Relaxed point defects in CuOCaCl (Cmcm)

Each is one defect in a periodic cell, named by the atoms that it adds and removes. Nearby atoms may have rearranged, and its site needn't be the most stable one. Unless it was free, the lattice is the bulk crystal's, which may come from another functional.

One Cl vacancy (Ca12Cl11Cu12O12, charge +1), relaxed in r2SCAN:
47
Lattice="0 0 -10.7778 5.6543 7.7913 -5.3889 5.6543 -7.7913 -5.3889" pbc="T T T"
Ca 9.427 -2.434 -17.523
O 7.522 -1.243 -17.497
Cl 7.461 -4.597 -17.441
Cu 5.653 -7.753 -16.162
Cu 7.493 -0.005 -16.159
O 5.656 -6.498 -14.821
O 7.522 1.239 -14.824
Ca 9.418 2.43 -14.824
Ca 5.654 2.479 -14.825
Cl 7.579 4.639 -14.823
Cu 5.654 -7.753 -13.48
Cu 3.808 -0.007 -13.492
Cu 7.496 -0.004 -13.489
Cl 3.842 -4.593 -12.212
Cl 7.459 -4.589 -12.215
O 3.774 -1.245 -12.156
O 7.524 -1.243 -12.153
Ca 1.873 -2.434 -12.116
Ca 9.429 -2.432 -12.117
Cl 5.648 3.169 -12.124
O 5.65 6.581 -12.148
Ca 5.651 -2.412 -12.007
Cu 5.649 -7.785 -10.787
Cu 3.828 -0.028 -10.8
Cu 7.478 -0.028 -10.797
O 5.655 -6.56 -9.432
Cl 5.653 -3.186 -9.432
O 3.869 1.178 -9.438
O 7.444 1.179 -9.436
Ca 1.99 2.298 -9.441
Ca 9.32 2.298 -9.439
Ca 5.655 2.505 -9.443
Cl 3.68 4.624 -9.426
Cl 7.629 4.624 -9.426
Cu 5.653 -7.782 -8.077
Cu 3.823 -0.025 -8.075
Cu 7.482 -0.026 -8.074
Ca 5.649 -2.417 -6.855
Cl 5.648 3.171 -6.759
Cl 3.839 -4.599 -6.663
Ca 1.873 -2.437 -6.743
O 3.774 -1.243 -6.719
O 5.65 6.582 -6.717
Cu 3.811 -0.005 -5.381
O 3.787 1.24 -4.047
Ca 1.889 2.432 -4.047
Cl 3.728 4.64 -4.047

One Cl vacancy (Ca12Cl11Cu12O12, charge -1), loosely relaxed in r2SCAN:
47
Lattice="0 0 -10.7778 5.6543 7.7913 -5.3889 5.6543 -7.7913 -5.3889" pbc="T T T"
Cl 7.56 -4.626 -17.52
Ca 9.418 -2.432 -17.515
O 7.535 -1.241 -17.535
Cu 7.523 -0.033 -16.153
O 5.673 -6.539 -14.818
O 7.554 1.244 -14.831
Ca 5.644 2.404 -14.833
Ca 9.431 2.458 -14.829
Cl 7.511 4.616 -14.809
Cu 3.773 -0.028 -13.506
Cu 7.529 -0.025 -13.502
Ca 5.649 -2.426 -12.335
Cl 3.755 -4.636 -12.129
Cl 7.555 -4.61 -12.119
Ca 1.89 -2.451 -12.122
Ca 9.418 -2.433 -12.115
O 3.758 -1.241 -12.126
O 7.54 -1.237 -12.123
Cl 5.643 3.15 -12.142
O 5.66 6.549 -12.136
Cu 0.028 0.008 -10.772
Cu 3.742 -0.005 -10.778
Cu 7.558 0.005 -10.781
O 5.655 -6.568 -9.434
Cl 5.651 -3.187 -9.44
O 3.729 1.246 -9.436
O 7.559 1.251 -9.438
Ca 5.645 2.408 -9.436
Ca 1.871 2.51 -9.436
Ca 9.447 2.476 -9.435
Cl 3.815 4.642 -9.44
Cl 7.483 4.631 -9.442
Cu 0.03 0.005 -8.089
Cu 3.733 -0.002 -8.092
Cu 7.549 0.003 -8.097
Cu 5.654 7.783 -8.082
O 3.762 -1.245 -6.751
Cl 3.752 -4.654 -6.744
Ca 1.893 -2.449 -6.728
Cl 5.642 3.152 -6.729
O 5.658 6.554 -6.727
Ca 5.648 -2.435 -6.537
Cu 0.008 -0.012 -5.394
Cu 3.77 -0.036 -5.368
O 3.734 1.251 -4.052
Ca 1.863 2.476 -4.053
Cl 3.79 4.63 -4.03

One Ca vacancy (Ca11Cl12Cu12O12, charge -2), relaxed in r2SCAN:
47
Lattice="0 0 -10.7778 5.6543 7.7913 -5.3889 5.6543 -7.7913 -5.3889" pbc="T T T"
Ca 9.455 -2.475 -17.552
O 7.549 -1.283 -17.61
Cl 7.506 -4.628 -17.497
Cu 7.698 -0.113 -16.207
O 5.657 -6.534 -14.823
Cl 5.655 -3.143 -14.812
O 7.871 0.998 -14.818
Ca 9.374 2.487 -14.826
Cl 7.642 4.757 -14.816
Cu 5.653 -7.76 -13.464
Cu 3.616 -0.116 -13.442
Cu 7.698 -0.115 -13.431
Cl 3.799 -4.629 -12.157
Cl 7.503 -4.629 -12.156
Ca 1.842 -2.483 -12.081
Ca 9.457 -2.481 -12.081
Ca 5.65 -2.422 -12.103
Cl 5.649 3.205 -12.086
O 5.65 6.591 -12.116
O 3.742 -1.289 -12.038
O 7.553 -1.286 -12.029
Cu 5.656 -7.743 -10.767
Cu 3.75 0.009 -10.755
Cu 7.549 0.014 -10.748
O 5.661 -6.483 -9.436
Cl 5.659 -3.115 -9.427
O 3.77 1.281 -9.436
O 7.542 1.288 -9.431
Ca 1.89 2.469 -9.439
Ca 5.653 2.518 -9.44
Ca 9.421 2.47 -9.439
Cl 3.717 4.679 -9.428
Cl 7.593 4.679 -9.429
Cu 5.655 -7.743 -8.105
Cu 3.757 0.012 -8.115
Cu 7.547 0.015 -8.114
Ca 1.846 -2.478 -6.776
O 3.748 -1.285 -6.832
Cl 5.648 3.199 -6.792
O 5.649 6.591 -6.755
Cl 3.796 -4.628 -6.719
Ca 5.65 -2.425 -6.747
Cu 5.654 -7.759 -5.407
Cu 3.616 -0.113 -5.429
O 3.471 1.01 -4.044
Ca 1.947 2.482 -4.047
Cl 3.674 4.753 -4.037

One Cu vacancy (Ca12Cl12Cu11O12, charge -1), relaxed in r2SCAN:
47
Lattice="0 0 -10.7778 5.6543 7.7913 -5.3889 5.6543 -7.7913 -5.3889" pbc="T T T"
Cl 7.53 -4.656 -17.52
Ca 9.418 -2.452 -17.502
O 7.524 -1.245 -17.505
Cu 7.526 0 -16.166
Cl 5.66 -3.122 -14.825
O 7.531 1.245 -14.827
Ca 5.657 2.465 -14.83
Ca 9.422 2.453 -14.83
Cl 7.532 4.653 -14.81
O 5.66 -6.468 -14.584
Cu 3.807 0.013 -13.475
Cu 7.505 0.014 -13.475
Cu 5.656 -7.761 -13.362
Cl 3.737 -4.607 -12.115
Cl 7.571 -4.606 -12.113
Ca 5.654 -2.465 -12.13
Ca 1.842 -2.381 -12.136
Ca 9.466 -2.381 -12.137
O 3.796 -1.222 -12.132
O 7.51 -1.221 -12.132
Cl 5.652 3.133 -12.136
O 5.652 6.502 -12.081
Cu 3.837 -0.001 -10.778
Cu 7.481 0 -10.777
O 5.659 -6.503 -9.473
Cl 5.659 -3.134 -9.417
O 3.805 1.221 -9.422
O 7.518 1.221 -9.421
Ca 1.848 2.38 -9.415
Ca 9.471 2.38 -9.417
Ca 5.66 2.464 -9.423
Cl 3.741 4.606 -9.443
Cl 7.575 4.607 -9.44
Cu 5.654 7.76 -8.191
Cu 3.807 -0.015 -8.08
Cu 7.505 -0.015 -8.079
O 5.653 6.468 -6.969
Cl 3.778 -4.654 -6.742
Ca 1.888 -2.453 -6.725
Ca 5.653 -2.465 -6.726
O 3.779 -1.246 -6.728
Cl 5.654 3.122 -6.73
Cu 0.002 -0.001 -5.388
Cu 3.784 -0.001 -5.389
Ca 1.892 2.453 -4.053
O 3.786 1.244 -4.05
Cl 3.782 4.655 -4.031

One interstitial O atom (Ca12Cl12Cu12O13, charge -2), loosely relaxed in r2SCAN:
49
Lattice="0 0 -10.7778 5.6543 7.7913 -5.3889 5.6543 -7.7913 -5.3889" pbc="T T T"
Cu 10.826 0.107 -18.89
O 7.535 -1.306 -17.633
Cl 7.538 -4.815 -17.463
Ca 9.387 -2.578 -17.507
Cu 7.541 -0.141 -16.225
Cu 11.215 -0.056 -16.211
O 5.257 -6.404 -14.815
Cl 5.716 -3.075 -14.815
O 7.549 1.025 -14.821
Ca 5.65 2.248 -14.83
Ca 9.441 2.252 -14.831
Cl 7.544 4.163 -14.826
Cu 3.864 -0.054 -13.43
Cu 7.543 -0.139 -13.417
Cu 11.216 -0.054 -13.428
Cl 7.54 -4.812 -12.184
Cl 5.659 3.156 -12.187
O 5.435 6.597 -12.227
Cl 3.765 -4.633 -12.086
Ca 5.685 -2.574 -12.122
Ca 9.391 -2.574 -12.119
O 7.536 -1.305 -12.008
O 3.977 -1.192 -12.023
Ca 1.882 -1.7 -11.313
Cu 7.539 0.04 -10.734
Cu 4.248 0.107 -10.748
Cu 10.83 0.111 -10.741
O 5.702 -6.676 -9.431
Cl 5.684 -3.285 -9.425
O 1.876 -0.542 -9.42
O 7.541 1.346 -9.431
O 4.168 1.381 -9.431
Ca 1.884 1.686 -9.421
Ca 5.808 2.788 -9.44
Ca 9.267 2.791 -9.441
Cl 3.714 4.718 -9.423
Cl 7.54 4.991 -9.433
Cu 7.539 0.039 -8.128
Cu 4.244 0.099 -8.118
Ca 1.878 -1.721 -7.537
Cl 3.761 -4.632 -6.798
O 3.976 -1.199 -6.841
Ca 5.685 -2.577 -6.732
Cl 5.652 3.151 -6.695
O 5.44 6.604 -6.63
Cu 3.864 -0.06 -5.434
O 3.736 1.114 -4.045
Ca 1.891 2.348 -4.045
Cl 3.752 4.505 -4.034

One interstitial Cl atom (Ca12Cl13Cu12O12, charge -1), loosely relaxed in r2SCAN:
49
Lattice="0 0 -10.7778 5.6543 7.7913 -5.3889 5.6543 -7.7913 -5.3889" pbc="T T T"
Cu 10.965 0.11 -18.853
O 7.538 -1.273 -17.606
Cl 7.537 -4.734 -17.505
Ca 9.4 -2.505 -17.514
Cu 7.541 -0.098 -16.213
Cu 11.263 -0.026 -16.187
O 5.385 -6.42 -14.824
Cl 5.737 -3.141 -14.814
O 7.545 1.067 -14.817
Ca 5.649 2.277 -14.822
Ca 9.435 2.281 -14.823
Cl 7.539 4.169 -14.821
Cu 3.816 -0.029 -13.455
Cu 11.262 -0.027 -13.454
Cu 7.542 -0.098 -13.423
Cl 5.702 3.212 -12.155
O 5.535 6.583 -12.172
Cl 7.538 -4.736 -12.147
Cl 3.727 -4.582 -12.109
Ca 5.678 -2.505 -12.11
Ca 9.399 -2.507 -12.11
O 3.879 -1.215 -12.084
O 7.538 -1.274 -12.031
Ca 1.882 -2.262 -11.889
Cu 4.104 0.104 -10.794
Cu 10.968 0.106 -10.793
Cu 7.541 0.038 -10.741
O 5.704 -6.617 -9.431
Cl 5.644 -3.244 -9.422
Cl 1.88 -0.648 -9.43
O 7.542 1.324 -9.429
O 4.036 1.368 -9.436
Ca 1.884 2.179 -9.434
Ca 5.755 2.664 -9.436
Ca 9.322 2.668 -9.436
Cl 3.691 4.65 -9.422
Cl 7.541 4.901 -9.423
Cu 7.542 0.038 -8.118
Cu 4.109 0.107 -8.075
Ca 1.882 -2.25 -6.98
Cl 3.721 -4.572 -6.763
O 3.883 -1.21 -6.784
Ca 5.679 -2.503 -6.738
Cl 5.695 3.203 -6.717
O 5.538 6.578 -6.694
Cu 3.815 -0.029 -5.41
O 3.727 1.173 -4.043
Ca 1.888 2.415 -4.047
Cl 3.787 4.546 -4.032

One interstitial Ca atom (Ca13Cl12Cu12O12, charge +2), loosely relaxed in r2SCAN:
49
Lattice="0 0 -10.7778 5.6543 7.7913 -5.3889 5.6543 -7.7913 -5.3889" pbc="T T T"
Ca 9.423 -2.441 -17.574
O 7.521 -1.241 -17.577
Cl 7.543 -4.661 -17.537
Cu 7.519 -0.047 -16.2
O 5.716 -6.504 -14.824
Ca 7.491 -5.138 -14.826
Cl 5.55 -3.089 -14.827
O 7.515 1.147 -14.824
Ca 5.583 2.245 -14.826
Ca 9.427 2.257 -14.837
Cl 7.391 4.518 -14.826
Cu 7.518 -0.045 -13.446
Cu 3.769 -0.191 -13.341
Ca 1.819 -2.489 -12.195
Ca 5.714 -2.488 -12.195
Cl 5.642 3.127 -12.15
O 5.665 6.551 -12.188
Cl 7.543 -4.665 -12.117
Cl 3.767 -4.592 -12.099
Ca 9.42 -2.442 -12.057
O 7.521 -1.239 -12.07
O 3.765 -1.2 -11.772
Cu 3.774 0.499 -10.929
Cu 0.067 0.027 -10.757
Cu 7.469 0.028 -10.755
Cu 5.676 7.744 -10.81
O 5.687 -6.644 -9.433
Cl 5.804 -3.275 -9.435
Ca 3.767 -1.621 -9.431
O 7.485 1.288 -9.433
O 3.776 1.563 -9.431
Ca 9.426 2.393 -9.446
Ca 5.71 2.659 -9.438
Cl 7.651 4.706 -9.431
Cl 3.771 4.828 -9.426
Cu 0.068 0.028 -8.112
Cu 7.469 0.028 -8.112
Cu 5.675 7.745 -8.057
Cu 3.776 0.501 -7.931
O 3.767 -1.198 -7.089
Cl 3.77 -4.59 -6.796
Ca 1.818 -2.491 -6.674
Ca 5.716 -2.49 -6.676
Cl 5.643 3.123 -6.728
O 5.663 6.55 -6.681
Cu 3.769 -0.192 -5.517
O 3.771 0.882 -4.041
Ca 1.961 2.247 -4.048
Cl 3.768 4.46 -4.037

One interstitial Cu atom (Ca12Cl12Cu13O12, charge +1), relaxed in r2SCAN:
49
Lattice="0 0 -10.7778 5.6543 7.7913 -5.3889 5.6543 -7.7913 -5.3889" pbc="T T T"
Cl 7.537 -4.637 -17.52
Ca 9.415 -2.44 -17.507
O 7.533 -1.222 -17.51
Cu 7.536 0.019 -16.166
O 5.66 -6.538 -14.819
Cl 5.632 -3.138 -14.815
O 7.542 1.259 -14.821
Ca 5.621 2.407 -14.827
Ca 9.464 2.403 -14.828
Cl 7.544 4.625 -14.812
Cu 3.731 -0.007 -13.472
Cu 7.536 0.021 -13.475
Ca 1.882 -2.479 -12.193
Cl 3.769 -4.643 -12.131
Cl 7.537 -4.637 -12.132
Ca 5.658 -2.441 -12.123
Ca 9.414 -2.439 -12.124
O 3.748 -1.225 -12.113
O 7.534 -1.219 -12.13
Cl 5.647 3.147 -12.137
O 5.668 6.567 -12.139
Cu 0.056 0.007 -10.771
Cu 3.714 0.003 -10.77
Cu 7.54 0.01 -10.781
O 5.697 -6.573 -9.431
Cl 5.635 -3.137 -9.425
Cu 1.882 -0.92 -9.433
O 3.774 1.249 -9.43
O 7.543 1.239 -9.429
Ca 1.889 2.517 -9.435
Ca 5.673 2.467 -9.437
Ca 9.41 2.466 -9.437
Cl 7.543 4.629 -9.422
Cl 3.795 4.655 -9.425
Cu 0.056 0.005 -8.092
Cu 3.713 0.002 -8.092
Cu 7.536 0.008 -8.08
Cl 3.77 -4.647 -6.745
Ca 1.881 -2.481 -6.659
Ca 5.657 -2.443 -6.73
O 3.747 -1.228 -6.749
Cl 5.649 3.152 -6.74
O 5.668 6.568 -6.723
Cu 0.042 -0.007 -5.39
Cu 3.731 -0.009 -5.391
O 3.739 1.219 -4.043
Ca 1.889 2.48 -4.048
Cl 3.797 4.656 -4.036
Cu 0.042 -0.007 -2.694

O in place of one Cl atom (Ca12Cl11Cu12O13, charge -1), loosely relaxed in r2SCAN:
48
Lattice="0 0 -10.7778 5.6543 7.7913 -5.3889 5.6543 -7.7913 -5.3889" pbc="T T T"
Cl 7.587 -4.652 -17.528
Ca 9.389 -2.421 -17.505
O 7.484 -1.24 -17.436
Cu 7.535 0.043 -16.141
O 5.662 -6.64 -14.823
Ca 7.401 -5.225 -14.831
O 5.651 -3.604 -14.833
O 7.579 1.321 -14.829
Ca 5.658 2.484 -14.829
Cl 7.517 4.686 -14.82
Cu 3.771 0.049 -13.512
Cu 7.538 0.049 -13.512
Cu 5.655 7.747 -13.457
Ca 5.657 -2.54 -12.787
O 3.818 -1.236 -12.221
O 7.488 -1.235 -12.22
Cl 3.742 -4.63 -12.14
Cl 7.565 -4.628 -12.131
Ca 1.915 -2.414 -12.129
Ca 9.391 -2.415 -12.131
Cl 5.652 3.168 -12.136
O 5.651 6.539 -12.09
Cu 5.656 -7.778 -10.771
Cu 3.773 -0.038 -10.815
Cu 7.538 -0.038 -10.815
O 5.66 -6.529 -9.438
Ca 3.825 -5.234 -9.434
Ca 7.491 -5.234 -9.436
Cl 5.66 -3.1 -9.394
O 3.714 1.178 -9.437
O 7.602 1.178 -9.436
Ca 5.656 2.326 -9.442
Cl 3.79 4.633 -9.424
Cl 7.532 4.63 -9.423
Cu 5.657 -7.776 -8.104
Cu 3.775 -0.036 -8.057
Cu 7.536 -0.034 -8.056
O 5.651 6.544 -6.783
Cl 3.719 -4.653 -6.74
Ca 1.915 -2.421 -6.729
O 3.819 -1.241 -6.659
Cl 5.654 3.173 -6.749
Ca 5.655 -2.57 -6.129
Cu 3.775 0.042 -5.364
Cu 5.655 7.751 -5.414
Ca 3.913 -5.236 -4.056
O 3.739 1.321 -4.052
Cl 3.796 4.687 -4.039

Cl in place of one O atom (Ca12Cl13Cu12O11, charge +1), loosely relaxed in r2SCAN:
48
Lattice="0 0 -10.7778 5.6543 7.7913 -5.3889 5.6543 -7.7913 -5.3889" pbc="T T T"
Cl 7.495 -4.636 -17.504
Ca 9.393 -2.52 -17.534
O 7.571 -1.226 -17.541
Cu 7.588 -0.013 -16.174
Cl 5.659 -6.584 -14.812
Cl 5.657 -3.066 -14.814
O 7.573 1.208 -14.819
Ca 5.657 2.371 -14.826
Ca 9.429 2.445 -14.825
Cl 7.512 4.609 -14.813
Cu 3.721 -0.014 -13.464
Cu 7.587 -0.013 -13.464
Cu 5.651 7.623 -13.252
Cl 3.804 -4.637 -12.148
Cl 7.497 -4.637 -12.145
Ca 1.907 -2.521 -12.094
Ca 9.393 -2.519 -12.094
Ca 5.65 -2.376 -12.084
O 3.726 -1.227 -12.098
O 7.57 -1.226 -12.097
Cl 5.65 3.083 -12.135
O 5.648 6.395 -11.946
Cu 3.71 0.025 -10.769
Cu 7.599 0.026 -10.769
Cu 5.653 7.735 -10.704
O 5.657 -6.547 -9.425
Cl 5.658 -3.154 -9.422
O 3.727 1.28 -9.431
O 7.595 1.28 -9.43
Ca 5.659 2.407 -9.436
Ca 2.135 2.791 -9.434
Ca 9.181 2.793 -9.435
Cl 3.91 4.778 -9.424
Cl 7.404 4.78 -9.423
Cu 3.711 0.025 -8.093
Cu 7.599 0.026 -8.092
Cu 5.654 7.736 -8.147
O 5.649 6.397 -6.905
Ca 1.906 -2.52 -6.758
Ca 5.65 -2.373 -6.766
O 3.726 -1.226 -6.764
Cl 3.806 -4.635 -6.725
Cl 5.651 3.082 -6.742
Cu 5.652 7.626 -5.599
Cu 3.72 -0.013 -5.397
O 3.743 1.208 -4.041
Ca 1.883 2.443 -4.046
Cl 3.798 4.609 -4.034

Ca in place of one Cu atom (Ca13Cl12Cu11O12, charge +1), loosely relaxed in r2SCAN:
48
Lattice="0 0 -10.7778 5.6543 7.7913 -5.3889 5.6543 -7.7913 -5.3889" pbc="T T T"
Ca 9.461 -2.459 -17.522
O 7.553 -1.299 -17.484
Ca 7.484 5.267 -17.519
Cl 7.524 -4.78 -17.427
Cu 7.546 -0.062 -16.136
O 5.701 -6.395 -14.804
O 7.536 1.184 -14.802
Ca 5.636 2.376 -14.816
Ca 9.422 2.377 -14.836
Cl 7.54 4.558 -14.799
Cl 5.642 -3.052 -14.716
Cu 3.666 -0.013 -13.42
Cu 7.556 -0.01 -13.425
O 5.677 6.528 -12.325
Cl 3.799 -4.57 -12.05
Ca 9.441 -2.434 -12.09
Cl 5.655 3.096 -12.119
Cl 7.491 -4.51 -12.003
Ca 5.612 -2.331 -11.99
O 3.647 -1.203 -12.036
O 7.556 -1.201 -12.046
Cu 3.649 0.027 -10.693
Cu 7.572 0.022 -10.697
O 5.671 -6.622 -9.613
Cl 7.544 4.619 -9.451
Ca 5.65 2.41 -9.417
Cl 3.806 4.681 -9.416
Cl 5.637 -3.205 -9.312
O 7.568 1.24 -9.341
O 3.714 1.251 -9.344
Ca 9.411 2.513 -9.238
Ca 1.932 2.605 -9.188
Cu 5.644 7.493 -8.512
Cu 0.052 0.06 -8.195
Cu 3.72 -0.022 -8.025
Cu 7.556 -0.031 -8.026
O 5.66 6.553 -6.929
Ca 1.86 -2.499 -6.767
Cl 3.913 -4.897 -6.656
Ca 5.652 -2.451 -6.656
O 3.742 -1.303 -6.713
Cl 5.611 3.11 -6.729
Ca 5.858 -6.984 -6.089
Cu 0.034 -0.007 -5.616
Cu 3.724 -0.065 -5.363
O 3.734 1.177 -4.021
Ca 1.883 2.421 -4.045
Cl 3.773 4.596 -4.005

Cu in place of one Ca atom (Ca11Cl12Cu13O12, charge -1), relaxed in r2SCAN:
48
Lattice="0 0 -10.7778 5.6543 7.7913 -5.3889 5.6543 -7.7913 -5.3889" pbc="T T T"
Cl 7.523 -4.66 -17.505
Ca 9.458 -2.482 -17.549
O 7.547 -1.27 -17.545
Cu 7.537 -0.039 -16.196
O 5.656 -6.542 -14.818
Cl 5.656 -3.157 -14.816
Cu 5.663 1.211 -14.823
O 7.531 1.181 -14.82
Ca 9.349 2.475 -14.824
Cl 7.667 4.759 -14.822
Cu 5.652 -7.762 -13.457
Cu 3.774 -0.039 -13.445
Cu 7.536 -0.038 -13.443
Cl 3.779 -4.659 -12.139
Cl 7.522 -4.66 -12.142
Ca 1.842 -2.483 -12.085
Ca 5.651 -2.453 -12.11
Ca 9.457 -2.482 -12.085
O 3.749 -1.269 -12.095
O 7.548 -1.267 -12.093
Cl 5.648 3.174 -12.105
O 5.65 6.595 -12.103
Cu 5.653 -7.745 -10.76
Cu 3.776 -0.015 -10.764
Cu 7.529 -0.012 -10.762
O 5.657 -6.486 -9.43
Cl 5.656 -3.167 -9.426
O 3.786 1.238 -9.43
O 7.528 1.242 -9.428
Ca 1.898 2.444 -9.433
Ca 9.414 2.447 -9.436
Ca 5.655 2.498 -9.433
Cl 3.723 4.67 -9.432
Cl 7.587 4.673 -9.426
Cu 5.654 -7.744 -8.1
Cu 3.783 -0.014 -8.095
Cu 7.525 -0.012 -8.095
Ca 1.844 -2.483 -6.771
O 3.753 -1.27 -6.765
Cl 5.651 3.176 -6.764
O 5.649 6.596 -6.757
Cl 3.78 -4.661 -6.729
Ca 5.65 -2.455 -6.742
Cu 5.652 -7.763 -5.401
Cu 3.774 -0.038 -5.416
O 3.794 1.183 -4.041
Ca 1.967 2.471 -4.048
Cl 3.648 4.754 -4.036
